Relaxed structures: P63/mmc Pm(0001) on Fm-3m Ir(111)

4 cells of Pm(0001) on 7 of Ir(111), with [2-1-10] along [2-31]; the film is strained by −2.1% and −2.1% in the plane and +2.8% along its normal. The learned potential PET-MAD placed the film on the substrate, for up to three pairs of terminations. DFT then relaxed up to 6 Å on each side of the interface, with the rest of the substrate held and the rest of the film rigid, and the same atoms of each slab alone.

The interface (Ir42Pm16), relaxed in r2SCAN+rVV10:
58
Lattice="-1.355 7.0409 0 -5.4201 -4.694 0 0 0 35.84" pbc="T T F"
Ir -5.416 -1.566 6.615
Ir -2.706 -1.566 6.615
Ir -4.061 0.781 6.615
Ir -1.351 0.781 6.615
Ir -5.416 3.128 6.615
Ir -2.706 3.128 6.615
Ir -1.351 5.475 6.615
Ir -5.417 -3.131 8.779
Ir -4.062 -0.784 8.779
Ir -1.352 -0.784 8.779
Ir -5.417 1.563 8.779
Ir -2.707 1.563 8.779
Ir -4.062 3.91 8.779
Ir -1.352 3.91 8.779
Ir -4.065 -2.347 10.981
Ir -5.42 0 10.981
Ir -2.71 0 10.981
Ir 0 0 10.981
Ir -4.065 2.347 10.981
Ir -1.355 2.347 10.981
Ir -2.71 4.694 10.981
Ir -5.414 -1.564 13.201
Ir -2.708 -1.564 13.216
Ir -4.067 0.779 13.199
Ir -1.353 0.778 13.2
Ir -5.412 3.126 13.199
Ir -2.711 3.131 13.199
Ir -1.352 5.482 13.198
Ir -5.4 -3.129 15.378
Ir -4.06 -0.769 15.429
Ir -1.349 -0.795 15.422
Ir -2.721 1.549 15.373
Ir -5.422 1.565 15.438
Ir -4.081 3.91 15.423
Ir -1.367 3.928 15.374
Ir -1.36 2.345 17.452
Ir -5.388 -4.651 17.688
Ir -4.113 -2.315 17.68
Ir -5.481 0.005 17.687
Ir -2.658 0.02 17.669
Ir -4.047 2.29 17.691
Ir -2.718 4.637 17.669
Pm -4.068 -0.037 20.105
Pm -1.332 2.326 20.052
Pm -4.718 3.506 20.104
Pm -2.055 5.861 20.104
Pm -3.497 -1.821 23.242
Pm -0.818 0.564 23.214
Pm -4.22 1.694 23.25
Pm -1.487 4.041 23.209
Pm -5.433 -2.067 26.167
Pm -2.723 0.28 26.167
Pm -6.111 1.453 26.167
Pm -3.401 3.8 26.167
Pm -4.771 -0.127 29.167
Pm -2.062 2.22 29.167
Pm -5.449 3.394 29.167
Pm -2.739 5.741 29.167

The strained slab of P63/mmc Pm(0001) alone (Pm16), relaxed in r2SCAN+rVV10:
16
Lattice="-1.355 7.0409 0 -5.4201 -4.694 0 0 0 22.4" pbc="T T F"
Pm -1.889 1.988 6.858
Pm -2.581 5.52 6.91
Pm -4.573 -0.356 7.02
Pm -5.27 3.169 6.977
Pm -3.231 -1.961 9.845
Pm -0.542 0.406 9.798
Pm -3.92 1.558 9.831
Pm -1.181 3.933 9.789
Pm -5.194 -2.296 12.819
Pm -2.484 0.051 12.819
Pm -5.872 1.225 12.819
Pm -3.162 3.572 12.819
Pm -4.533 -0.355 15.82
Pm -1.823 1.992 15.82
Pm -5.21 3.165 15.82
Pm -2.5 5.512 15.82
